Relaxed structures from a DFT study of these cases:
- Si vacancy in Mo5Si3 (I4/mcm)
- interstitial Mo in Mo5Si3 (I4/mcm)
- Si on Mo's site in Mo5Si3 (I4/mcm)
- Mo on Si's site in Mo5Si3 (I4/mcm)
- Mo on Si's site paired with interstitial Si in Mo5Si3 (I4/mcm)
- Mo vacancy in Mo5Si3 (I4/mcm)

They can include metastable forms and reference structures, such as a clean host or a free molecule. Learned potentials proposed many of the starting structures, and made any amorphous part.

A periodic cell (Mo81Si48), relaxed in r2SCAN:
129
Lattice="9.6412 -9.6412 0 -9.6412 -9.6412 0 9.6412 0 -9.7875" pbc="T T T"
Mo 12.281 -15.202 -9.767
Si 11.204 -12.85 -9.779
Mo 11.785 -10.382 -9.768
Mo 17.12 -8.898 -9.765
Si 12.843 -8.031 -9.779
Mo 10.393 -7.489 -9.777
Mo 5.581 -6.984 -9.776
Si 8.05 -6.427 -9.762
Si 11.26 -3.216 -9.778
Si 16.109 -11.258 -9.669
Mo 13.629 -12.312 -9.6
Mo 6.951 -4.129 -9.631
Mo 8.969 -2.116 -9.647
Si 4.798 -14.488 -8.622
Mo 9.633 -14.481 -8.577
Mo 4.813 -9.626 -8.599
Si 9.67 -9.625 -8.586
Mo 14.443 -9.65 -8.552
Si 0.016 -9.612 -8.542
Si 4.794 -4.843 -8.507
Mo 9.657 -4.828 -8.529
Mo 6.971 -15.296 -7.53
Si 8.025 -12.816 -7.461
Mo 5.513 -12.331 -7.497
Mo 7.525 -10.315 -7.48
Si 6.433 -17.721 -7.351
Mo 8.9 -17.139 -7.362
Mo 2.657 -13.702 -7.353
Mo 10.386 -11.803 -7.365
Si 3.215 -11.233 -7.366
Mo 2.153 -8.89 -7.351
Si 6.426 -8.023 -7.35
Mo 13.722 -7.002 -7.362
Si 1.611 -6.44 -7.35
Mo 12.284 -13.719 -7.31
Mo 0.774 -11.796 -7.294
Si 12.831 -11.24 -7.281
Mo 11.79 -8.893 -7.325
Mo 8.901 -7.482 -7.333
Mo 4.074 -6.975 -7.332
Si 11.261 -6.433 -7.327
Mo 6.983 -5.58 -7.29
Si 8.036 -3.209 -7.298
Mo 5.559 -2.664 -7.277
Mo 7.491 -0.752 -7.308
Si 4.76 -14.487 -6.195
Mo 4.772 -9.578 -6.152
Mo 9.639 -14.486 -6.138
Si 0.007 -9.639 -6.107
Si 9.638 -9.636 -6.13
Mo 14.453 -9.645 -6.105
Si 4.808 -4.823 -6.092
Mo 9.652 -4.814 -6.101
Mo 7.039 -13.986 -5.379
Si 6.482 -11.154 -5.448
Mo 5.569 -16.655 -4.95
Si 3.2 -17.663 -4.882
Mo 2.65 -15.185 -4.873
Si 1.67 -12.828 -4.875
Si 11.217 -12.844 -4.889
Mo 4.233 -12.242 -4.923
Mo -0.732 -11.811 -4.884
Mo 8.879 -11.764 -4.935
Si -3.21 -11.259 -4.884
Mo 2.155 -10.362 -4.902
Mo 11.785 -10.388 -4.886
Mo -2.154 -8.918 -4.894
Mo 7.482 -8.876 -4.901
Mo 0.747 -7.477 -4.895
Mo 10.384 -7.497 -4.893
Mo 5.549 -6.974 -4.897
Si 8.039 -6.436 -4.888
Mo 2.645 -5.551 -4.883
Mo 6.974 -4.085 -4.878
Mo 4.059 -2.666 -4.877
Si 3.218 -8.038 -4.839
Si -1.577 -6.498 -4.836
Mo 0.006 -14.457 -3.669
Mo 4.933 -14.351 -3.671
Si 6.797 -12.493 -3.67
Mo 4.892 -9.712 -3.691
Si 9.621 -9.662 -3.671
Mo -4.815 -9.635 -3.672
Si 0.001 -9.641 -3.67
Si 4.813 -4.828 -3.671
Mo -0.071 -4.749 -3.65
Mo 4.098 -16.632 -2.468
Si 1.62 -16.083 -2.459
Si -1.618 -12.852 -2.457
Mo -4.085 -12.308 -2.463
Si 3.143 -11.219 -2.505
Mo -2.17 -10.373 -2.457
Si 6.438 -8.066 -2.453
Si -3.187 -7.971 -2.465
Mo 8.895 -7.498 -2.455
Mo 4.09 -6.997 -2.459
Si 1.603 -6.423 -2.503
Mo 6.975 -5.582 -2.465
Si 3.206 -1.603 -2.453
Mo 2.145 -18.541 -2.448
Mo 2.628 -13.713 -2.392
Mo 0.723 -11.796 -2.447
Mo 7.518 -10.405 -2.407
Mo 2.164 -8.894 -2.446
Mo -0.721 -7.486 -2.439
Mo -2.6 -5.408 -2.418
Mo 2.667 -4.093 -2.444
Mo 0.766 -2.159 -2.44
Mo 5.298 -12.243 -1.965
Si 8.129 -12.8 -1.888
Mo -0.003 -14.471 -1.236
Mo -4.814 -9.63 -1.24
Si 0.002 -9.634 -1.233
Mo 4.796 -9.644 -1.204
Si 9.646 -9.645 -1.212
Mo 0.064 -4.87 -1.189
Si 4.818 -4.834 -1.25
Si 4.796 -14.522 -1.147
Si -1.599 -16.094 -0.061
Mo -2.663 -13.723 -0.064
Mo -5.58 -12.3 -0.051
Mo 0.748 -17.134 -0.017
Mo -0.752 -11.792 -0.034
Si -3.209 -11.247 -0.043
Mo -7.482 -10.382 -0.008
Mo -2.154 -8.868 -0.046
Si -6.432 -8.022 -0.013
Mo 5.563 -6.999 -0.032
Mo 2.666 -5.567 -0.009

A periodic cell (Mo81Si48), relaxed in r2SCAN:
129
Lattice="9.6412 -9.6412 0 -9.6412 -9.6412 0 9.6412 0 -9.7875" pbc="T T T"
Mo 10.389 -17.119 -9.783
Si 8.039 -16.062 -9.784
Mo 12.299 -15.21 -9.783
Si 11.242 -12.86 -9.784
Mo 2.166 -10.378 -9.767
Mo 5.557 -6.987 -9.767
Mo 13.677 -12.304 -9.709
Si 16.065 -11.245 -9.73
Mo 17.125 -8.856 -9.709
Si 12.84 -8.019 -9.748
Si 8.038 -6.409 -9.746
Mo 6.971 -4.073 -9.719
Si 11.23 -3.217 -9.746
Mo 8.893 -2.15 -9.719
Si 4.803 -14.521 -8.614
Mo 9.688 -14.509 -8.601
Mo 4.807 -9.628 -8.589
Si 9.701 -9.624 -8.614
Si 0.009 -9.628 -8.533
Mo 14.452 -9.632 -8.533
Si 4.807 -4.83 -8.533
Mo 9.644 -4.824 -8.537
Si 8.023 -12.843 -8.094
Mo 5.389 -12.296 -7.739
Mo 7.475 -10.21 -7.739
Mo 2.683 -13.706 -7.353
Mo 8.886 -7.503 -7.353
Si 6.436 -17.606 -7.31
Mo 8.914 -17.108 -7.336
Mo 6.993 -15.069 -7.309
Mo 12.287 -13.735 -7.336
Mo 0.749 -11.802 -7.325
Mo 10.248 -11.814 -7.309
Si 12.785 -11.257 -7.31
Si 3.178 -11.219 -7.304
Mo 2.168 -8.882 -7.328
Mo 11.778 -8.905 -7.311
Si 6.398 -7.998 -7.304
Mo 4.061 -6.989 -7.328
Mo 13.725 -6.958 -7.311
Si 1.577 -6.397 -7.269
Si 11.261 -6.441 -7.333
Mo 6.981 -5.57 -7.325
Si 8.024 -3.204 -7.317
Mo 5.548 -2.652 -7.32
Mo 7.473 -0.727 -7.32
Si 4.906 -14.376 -6.116
Mo 9.484 -14.305 -6.137
Mo 7.23 -12.051 -6.116
Mo 4.977 -9.797 -6.095
Si 9.555 -9.726 -6.116
Si 0.006 -9.634 -6.116
Mo 14.452 -9.632 -6.114
Si 4.813 -4.827 -6.116
Mo 9.649 -4.829 -6.118
Si 3.243 -8.064 -4.963
Mo 5.575 -16.599 -4.879
Mo 2.682 -15.198 -4.922
Si 1.675 -12.845 -4.922
Mo 4.212 -12.288 -4.923
Mo -0.728 -11.808 -4.912
Mo 2.173 -10.368 -4.896
Mo 11.778 -10.396 -4.879
Mo 7.468 -9.033 -4.923
Mo -2.162 -8.891 -4.907
Si 12.841 -8.02 -4.899
Mo 0.758 -7.472 -4.904
Mo 10.377 -7.503 -4.922
Mo 5.547 -6.994 -4.896
Si -1.579 -6.463 -4.928
Si 8.025 -6.496 -4.922
Mo 2.651 -5.579 -4.904
Mo 6.988 -4.093 -4.912
Si 1.642 -3.242 -4.928
Mo 4.071 -2.659 -4.907
Si 6.437 -1.616 -4.915
Mo 6.986 -13.893 -4.493
Mo 9.072 -11.806 -4.494
Si 6.438 -11.259 -4.138
Mo 0.008 -14.47 -3.7
Mo -4.825 -9.637 -3.695
Si 0.012 -9.631 -3.699
Si 4.811 -4.833 -3.699
Si 4.76 -14.479 -3.618
Mo 4.773 -9.594 -3.631
Si 9.658 -9.581 -3.618
Mo 0.013 -4.833 -3.643
Si 1.621 -16.083 -2.485
Si -1.605 -12.857 -2.503
Mo -4.074 -12.311 -2.514
Mo 0.784 -11.798 -2.523
Mo -2.151 -10.388 -2.514
Si -3.218 -8.052 -2.486
Mo -0.738 -7.474 -2.465
Mo 6.977 -5.605 -2.523
Mo 2.653 -4.083 -2.465
Si 3.231 -1.603 -2.486
Mo 2.167 -18.544 -2.443
Mo 4.082 -16.629 -2.443
Mo 2.654 -13.707 -2.445
Si 3.219 -11.243 -2.449
Mo 2.162 -8.892 -2.449
Si 6.422 -8.04 -2.449
Mo 8.886 -7.474 -2.445
Mo 4.072 -6.983 -2.449
Si 1.618 -6.439 -2.433
Si 8.009 -12.83 -2.293
Mo -2.675 -5.63 -2.295
Mo 0.809 -2.146 -2.296
Mo 5.472 -12.364 -2.227
Mo 7.543 -10.293 -2.227
Mo 0.018 -14.48 -1.269
Si 0.031 -9.595 -1.282
Si 4.775 -4.852 -1.282
Si 4.788 -14.507 -1.162
Mo -4.832 -9.63 -1.237
Mo 4.802 -9.622 -1.176
Si 9.686 -9.609 -1.162
Mo 0.01 -4.831 -1.208
Mo -2.724 -13.809 -0.218
Mo -0.652 -11.738 -0.218
Si -3.19 -11.272 -0.151
Mo -5.631 -12.315 -0.149
Mo -2.147 -8.831 -0.149
Mo 2.166 -10.395 0
Si -6.44 -8.022 -0.012
Mo 0.738 -7.473 -0.002
Mo 5.574 -6.986 0.001
Mo 2.653 -5.558 -0.002

A periodic cell (Mo80Si49), relaxed in r2SCAN:
129
Lattice="9.6412 -9.6412 0 -9.6412 -9.6412 0 9.6412 0 -9.7875" pbc="T T T"
Mo 12.318 -15.203 -9.766
Mo 8.9 -11.786 -9.766
Mo 10.381 -7.479 -9.784
Mo 6.984 -4.082 -9.784
Si 11.277 -12.826 -9.688
Mo 13.857 -12.42 -9.506
Mo 11.684 -10.247 -9.506
Si 4.823 -14.478 -8.598
Mo 9.645 -14.459 -8.568
Si -0.016 -9.639 -8.598
Mo 4.817 -9.646 -8.582
Mo 9.638 -4.824 -8.571
Si 9.556 -9.602 -8.509
Mo 14.462 -9.641 -8.536
Si 4.86 -4.906 -8.509
Mo 5.618 -12.31 -7.453
Mo 2.152 -8.845 -7.453
Mo 8.897 -17.11 -7.368
Mo 6.994 -15.207 -7.368
Mo 2.669 -13.733 -7.388
Mo 0.73 -11.793 -7.388
Si 3.204 -11.259 -7.392
Si 6.431 -17.672 -7.344
Mo 12.311 -13.733 -7.296
Si 8.051 -12.858 -7.348
Mo 10.371 -11.793 -7.296
Si 12.845 -11.259 -7.291
Mo 7.467 -10.398 -7.339
Si 6.431 -8.031 -7.339
Mo 8.897 -7.469 -7.315
Mo 4.065 -6.995 -7.339
Mo 13.706 -6.996 -7.344
Si 1.604 -6.411 -7.348
Si 11.246 -6.411 -7.336
Mo 6.994 -5.566 -7.315
Si 8.051 -3.217 -7.336
Mo 7.467 -0.756 -7.344
Mo 11.794 -8.845 -7.23
Mo 5.618 -2.669 -7.23
Si 4.86 -14.548 -6.174
Si -0.085 -9.602 -6.174
Mo 9.638 -14.465 -6.112
Mo 4.821 -9.641 -6.148
Si 9.626 -9.639 -6.086
Mo 14.458 -9.646 -6.101
Si 4.823 -4.837 -6.086
Mo 9.645 -4.818 -6.115
Mo 4.216 -12.42 -5.177
Mo 2.043 -10.247 -5.177
Si 1.636 -12.826 -4.996
Si 3.212 -17.662 -4.867
Mo 5.573 -16.634 -4.886
Mo 2.676 -15.204 -4.917
Mo 6.984 -13.723 -4.899
Mo -0.741 -11.786 -4.917
Mo 8.89 -11.806 -4.883
Si -3.2 -11.25 -4.867
Si 6.44 -11.246 -4.895
Mo 11.799 -10.384 -4.867
Mo -2.172 -8.889 -4.886
Mo 7.477 -8.899 -4.888
Si 3.217 -8.022 -4.895
Mo 0.74 -7.479 -4.899
Mo 10.375 -7.472 -4.875
Mo 5.564 -6.985 -4.888
Si -1.609 -6.43 -4.893
Si 8.038 -6.424 -4.867
Mo 2.656 -5.572 -4.883
Mo 6.99 -4.087 -4.875
Si 1.608 -3.213 -4.879
Mo 4.078 -2.663 -4.866
Si 4.837 -14.463 -3.69
Mo 0.037 -14.425 -3.678
Mo 4.81 -9.652 -3.677
Mo -4.82 -9.641 -3.664
Si 0 -9.625 -3.69
Si 9.633 -9.64 -3.661
Mo -0.003 -4.825 -3.66
Si 4.823 -4.83 -3.661
Si 3.061 -11.402 -3.496
Mo 2.155 -18.53 -2.448
Mo 4.081 -16.615 -2.448
Si 1.613 -16.062 -2.448
Mo 2.705 -13.723 -2.448
Si -1.6 -12.85 -2.448
Si 7.98 -12.841 -2.448
Mo -4.067 -12.307 -2.448
Mo 5.438 -12.274 -2.448
Mo 0.739 -11.758 -2.448
Mo -2.153 -10.381 -2.448
Mo 7.471 -10.373 -2.448
Mo 2.188 -9.025 -2.448
Si -3.204 -8.025 -2.448
Si 6.419 -8.044 -2.448
Mo -0.735 -7.488 -2.448
Mo 8.895 -7.47 -2.448
Mo 4.089 -6.991 -2.448
Si 1.621 -6.483 -2.448
Mo -2.666 -5.556 -2.448
Mo 6.993 -5.568 -2.448
Mo 2.657 -4.092 -2.448
Mo 0.729 -2.164 -2.448
Si 3.205 -1.617 -2.448
Si 3.061 -11.402 -1.4
Si 4.837 -14.463 -1.206
Mo 0.037 -14.425 -1.218
Mo 4.81 -9.652 -1.219
Mo -4.82 -9.641 -1.232
Si 0 -9.625 -1.206
Si 9.633 -9.64 -1.234
Mo -0.003 -4.825 -1.235
Si 4.822 -4.83 -1.234
Mo 0.734 -17.113 -0.021
Si -1.603 -16.065 -0.029
Mo -2.651 -13.729 -0.021
Mo -5.563 -12.305 -0.029
Si -3.2 -11.25 -0.029
Si 6.44 -11.246 -0.001
Mo -7.483 -10.384 -0.029
Mo -2.172 -8.889 -0.01
Mo 7.477 -8.899 -0.008
Si -6.429 -8.021 -0.029
Si 3.217 -8.022 -0.001
Mo -4.068 -6.993 -0.01
Mo 5.564 -6.985 -0.008
Si -1.609 -6.43 -0.003
Mo 2.656 -5.572 -0.013
Si 1.608 -3.213 -0.017
Mo -0.751 -2.165 -0.013

A periodic cell (Mo80Si49), relaxed in r2SCAN:
129
Lattice="9.6412 -9.6412 0 -9.6412 -9.6412 0 9.6412 0 -9.7875" pbc="T T T"
Mo 12.284 -15.203 -9.775
Si 11.209 -12.857 -9.786
Mo 11.785 -10.388 -9.767
Mo 17.12 -8.902 -9.77
Si 12.844 -8.034 -9.782
Mo 10.391 -7.484 -9.778
Mo 5.582 -6.98 -9.783
Si 11.258 -3.215 -9.778
Si 16.101 -11.264 -9.689
Mo 8.964 -2.116 -9.656
Mo 13.627 -12.32 -9.593
Mo 6.945 -4.125 -9.642
Si 4.796 -14.49 -8.616
Mo 9.63 -14.479 -8.574
Mo 14.445 -9.652 -8.554
Mo 4.812 -9.63 -8.596
Si 9.669 -9.624 -8.586
Si 0.017 -9.614 -8.542
Si 4.793 -4.845 -8.511
Mo 9.652 -4.829 -8.532
Mo 6.962 -15.296 -7.534
Mo 5.516 -12.338 -7.487
Mo 7.526 -10.317 -7.474
Mo 8.893 -17.138 -7.36
Si 8.018 -12.822 -7.44
Mo 10.38 -11.804 -7.357
Mo 2.157 -8.891 -7.351
Si 6.426 -8.024 -7.351
Mo 13.721 -6.998 -7.353
Si 6.425 -17.714 -7.342
Mo 2.661 -13.701 -7.345
Mo 12.281 -13.722 -7.312
Mo 0.774 -11.796 -7.296
Si 3.223 -11.245 -7.336
Si 12.829 -11.241 -7.282
Mo 11.792 -8.894 -7.327
Mo 8.902 -7.476 -7.334
Mo 4.073 -6.977 -7.338
Si 1.606 -6.438 -7.346
Si 11.264 -6.428 -7.317
Mo 6.982 -5.578 -7.296
Si 8.035 -3.208 -7.301
Mo 5.558 -2.664 -7.28
Mo 7.488 -0.748 -7.308
Si 4.758 -14.495 -6.175
Mo 4.773 -9.585 -6.151
Mo 9.619 -14.489 -6.135
Si 0.007 -9.638 -6.105
Si 9.639 -9.631 -6.127
Mo 14.457 -9.641 -6.102
Si 4.808 -4.824 -6.093
Mo 9.658 -4.81 -6.098
Si 6.474 -11.159 -5.437
Mo 7 -13.998 -5.347
Si 3.204 -17.667 -4.887
Mo 5.575 -16.611 -4.915
Mo 2.683 -15.195 -4.869
Si 1.682 -12.831 -4.873
Si 11.213 -12.849 -4.896
Mo 4.26 -12.307 -4.87
Mo -0.732 -11.81 -4.886
Mo 8.87 -11.769 -4.927
Si -3.21 -11.259 -4.88
Mo 2.163 -10.364 -4.902
Mo 11.785 -10.392 -4.885
Mo -2.163 -8.912 -4.892
Mo 7.482 -8.874 -4.9
Mo 0.758 -7.478 -4.896
Mo 10.39 -7.486 -4.888
Mo 5.55 -6.979 -4.896
Si 8.041 -6.433 -4.888
Mo 2.647 -5.556 -4.88
Mo 6.977 -4.086 -4.877
Mo 4.059 -2.663 -4.874
Si 3.226 -8.044 -4.835
Si -1.571 -6.5 -4.819
Mo 0.013 -14.454 -3.669
Si 4.879 -14.403 -3.67
Si 6.774 -12.502 -3.67
Mo 4.904 -9.728 -3.688
Si 9.62 -9.662 -3.67
Mo -4.813 -9.628 -3.671
Si 0.002 -9.639 -3.67
Si 4.814 -4.827 -3.67
Mo -0.085 -4.739 -3.652
Mo 2.155 -18.533 -2.452
Mo 4.087 -16.599 -2.471
Si 1.615 -16.079 -2.453
Si -1.618 -12.851 -2.46
Mo -4.086 -12.305 -2.463
Si 3.139 -11.211 -2.521
Mo -2.169 -10.373 -2.455
Si -3.19 -7.958 -2.468
Mo 8.89 -7.498 -2.455
Mo 4.085 -6.994 -2.46
Si 1.598 -6.415 -2.505
Mo 6.978 -5.582 -2.466
Mo -2.667 -5.38 -2.471
Si 3.208 -1.6 -2.453
Mo 2.671 -13.706 -2.424
Mo 0.729 -11.804 -2.449
Mo 7.514 -10.412 -2.412
Mo 2.162 -8.883 -2.444
Si 6.433 -8.069 -2.444
Mo -0.723 -7.477 -2.438
Mo 2.663 -4.091 -2.445
Mo 0.768 -2.158 -2.441
Mo 5.281 -12.283 -1.991
Si 8.124 -12.809 -1.909
Mo 0 -14.467 -1.238
Si 4.787 -14.525 -1.165
Mo 4.793 -9.664 -1.205
Mo -4.81 -9.624 -1.242
Si 0.003 -9.634 -1.235
Si 9.651 -9.643 -1.213
Mo 0.056 -4.868 -1.189
Si 4.817 -4.833 -1.247
Si -1.6 -16.094 -0.059
Mo -2.664 -13.724 -0.06
Mo 0.747 -17.132 -0.013
Mo -5.578 -12.3 -0.045
Mo -0.748 -11.794 -0.032
Si -3.208 -11.247 -0.039
Mo -7.476 -10.38 -0.006
Mo -2.154 -8.867 -0.045
Si -6.428 -8.018 -0.023
Mo 5.56 -7.001 -0.028
Si -1.604 -6.418 -0.004
Mo 2.664 -5.568 -0.003

A periodic cell (Mo80Si49), relaxed in r2SCAN:
129
Lattice="9.6412 -9.6412 0 -9.6412 -9.6412 0 9.6412 0 -9.7875" pbc="T T T"
Mo 10.314 -17.147 -9.781
Mo 6.954 -13.787 -9.781
Mo 4.081 -12.306 -9.782
Mo 13.727 -12.341 -9.783
Si 6.441 -11.271 -9.771
Si 16.05 -11.272 -9.781
Mo 2.154 -10.379 -9.782
Mo 11.76 -10.374 -9.783
Si 12.829 -8.051 -9.781
Si 3.189 -8.019 -9.77
Si 8.93 -15.173 -8.575
Si 4.795 -14.463 -8.565
Mo 10.589 -13.512 -8.56
Si -0.003 -9.665 -8.565
Mo 14.451 -9.65 -8.561
Mo 4.822 -9.638 -8.564
Si 9.626 -9.62 -8.555
Si 4.839 -4.834 -8.555
Mo 9.639 -4.821 -8.572
Si 8.079 -12.873 -7.45
Si 1.587 -6.381 -7.453
Si 6.438 -17.663 -7.373
Mo 2.648 -13.712 -7.353
Mo 0.748 -11.812 -7.353
Si 11.245 -6.428 -7.353
Si 8.032 -3.216 -7.353
Mo 8.931 -17.225 -7.257
Mo 6.877 -15.17 -7.258
Mo 5.584 -12.306 -7.342
Si 12.844 -11.257 -7.343
Si 3.213 -11.247 -7.347
Mo 7.487 -10.399 -7.33
Mo 2.154 -8.876 -7.342
Mo 11.791 -8.895 -7.316
Si 6.429 -8.031 -7.338
Mo 8.89 -7.46 -7.346
Mo 4.061 -6.973 -7.33
Mo 13.714 -6.984 -7.334
Mo 7 -5.57 -7.346
Mo 5.565 -2.669 -7.315
Mo 7.476 -0.746 -7.334
Mo 12.519 -13.758 -7.107
Mo 10.344 -11.583 -7.108
Mo 9.654 -14.447 -6.24
Si 4.785 -14.45 -6.113
Si 0.011 -9.675 -6.113
Mo 4.82 -9.64 -6.121
Mo 14.46 -9.641 -6.119
Si 9.609 -9.539 -6.064
Si 4.921 -4.852 -6.064
Mo 9.644 -4.816 -6.106
Si 3.223 -17.682 -4.893
Mo 5.562 -16.636 -4.891
Si 8.042 -16.06 -4.934
Mo 2.654 -15.242 -4.948
Mo 6.983 -13.703 -4.89
Si 1.614 -12.846 -4.887
Mo 4.084 -12.301 -4.915
Mo -0.782 -11.806 -4.948
Si -3.222 -11.238 -4.893
Si 6.421 -11.246 -4.896
Mo 2.159 -10.377 -4.915
Mo -2.176 -8.899 -4.89
Mo 7.47 -8.899 -4.883
Si 3.214 -8.039 -4.896
Mo 0.757 -7.477 -4.89
Mo 10.415 -7.454 -4.899
Mo 5.561 -6.99 -4.883
Si 8.028 -6.432 -4.882
Mo 7.006 -4.045 -4.898
Si 1.612 -3.207 -4.893
Mo 8.875 -11.782 -4.843
Mo 11.821 -10.361 -4.832
Mo 2.678 -5.585 -4.843
Mo 4.099 -2.639 -4.833
Mo 0.002 -14.458 -3.66
Si 4.876 -14.488 -3.699
Si 9.652 -9.666 -3.661
Mo -4.815 -9.634 -3.658
Si -0.028 -9.584 -3.699
Mo 4.814 -9.646 -3.665
Mo 0.001 -4.817 -3.703
Si 4.794 -4.808 -3.661
Mo 2.748 -13.812 -2.619
Mo 0.648 -11.712 -2.618
Mo 4.075 -16.631 -2.457
Mo 5.563 -12.309 -2.462
Si 3.18 -11.28 -2.485
Mo -2.171 -10.385 -2.457
Mo 2.151 -8.897 -2.462
Mo -0.752 -7.468 -2.45
Mo 8.944 -7.531 -2.545
Mo -2.65 -5.571 -2.45
Mo 6.929 -5.516 -2.545
Mo 2.162 -18.523 -2.429
Si 1.595 -16.058 -2.383
Si -1.599 -12.865 -2.384
Si 8.028 -12.856 -2.45
Mo -4.063 -12.298 -2.429
Mo 7.47 -10.393 -2.448
Si -3.21 -8.029 -2.432
Si 6.435 -8.025 -2.43
Mo 4.068 -6.99 -2.448
Si 1.604 -6.432 -2.45
Mo 2.651 -4.072 -2.428
Mo 0.747 -2.168 -2.428
Si 3.214 -1.605 -2.424
Si 4.835 -14.476 -1.238
Mo 4.794 -9.666 -1.233
Si 9.639 -9.658 -1.224
Mo -4.821 -9.64 -1.215
Si -0.015 -9.625 -1.238
Mo -0.004 -4.823 -1.246
Si 4.803 -4.821 -1.224
Mo -0.028 -14.488 -1.125
Si 1.762 -12.699 -0.775
Si -1.775 -16.235 -0.518
Mo 2.698 -15.181 -0.003
Mo -0.721 -11.762 -0.002
Mo 7.477 -8.962 -0.002
Mo -2.159 -8.903 -0.001
Mo 0.731 -7.477 -0.007
Mo -4.084 -6.978 -0.001
Mo 5.498 -6.983 -0.002
Si -1.615 -6.434 -0.013
Mo 2.644 -5.572 -0.006
Mo -2.658 -4.088 -0.007
Si 1.607 -3.212 -0.005
Mo -0.754 -2.175 -0.006
